Relaxed crystal structures

SrPt2Bi2 (P21/m), relaxed in r2SCAN+rVV10:
{"group": "P2_1/m", "cell": {"a": 5.048, "b": 4.74, "c": 10.554, "beta": 94.21}, "sites": [["Sr", "2e", 0.2363, 0.25, 0.2401], ["Pt", "2e", 0.267, 0.25, 0.6264], ["Pt", "2e", 0.8322, 0.25, 0.9991], ["Bi", "2e", 0.3142, 0.25, 0.8845], ["Bi", "2e", 0.7521, 0.25, 0.5078]]}

KSrBi (Pnma), relaxed in r2SCAN+rVV10:
{"group": "Pnma", "cell": {"a": 8.992, "b": 5.529, "c": 9.905}, "sites": [["K", "4c", 0.0137, 0.25, 0.6785], ["Sr", "4c", 0.1543, 0.25, 0.0811], ["Bi", "4c", 0.2782, 0.25, 0.3992]]}

Li4SrBi2 (R-3m), relaxed in r2SCAN+rVV10:
{"group": "R-3m", "cell": {"a": 4.793, "c": 25.604}, "sites": [["Sr", "3a", 0, 0, 0], ["Bi", "6c", 0, 0, 0.249], ["Li", "6c", 0, 0, 0.1366], ["Li", "6c", 0, 0, 0.4289]]}
